Relaxed crystal structures

Pd4Al (P213), relaxed in r2SCAN:
{"group": "P2_13", "cell": {"a": 6.65}, "sites": [["Pd", "4a", 0.063, 0.063, 0.063], ["Pd", "12b", 0.0432, 0.8712, 0.6989], ["Al", "4a", 0.6899, 0.6899, 0.6899]]}

Pd4Cu (I4/mmm), relaxed in PBEsol:
{"group": "I4/mmm", "cell": {"a": 2.72, "c": 18.838}, "sites": [["Pd", "4e", 0, 0, 0.1977], ["Pd", "4e", 0, 0, 0.4071], ["Cu", "2a", 0, 0, 0]]}

Pd4Ge (P-421c), relaxed in r2SCAN:
{"group": "P-42_1c", "cell": {"a": 5.158, "c": 5.785}, "sites": [["Pd", "8e", 0.1199, 0.2636, 0.346], ["Ge", "2a", 0, 0, 0]]}
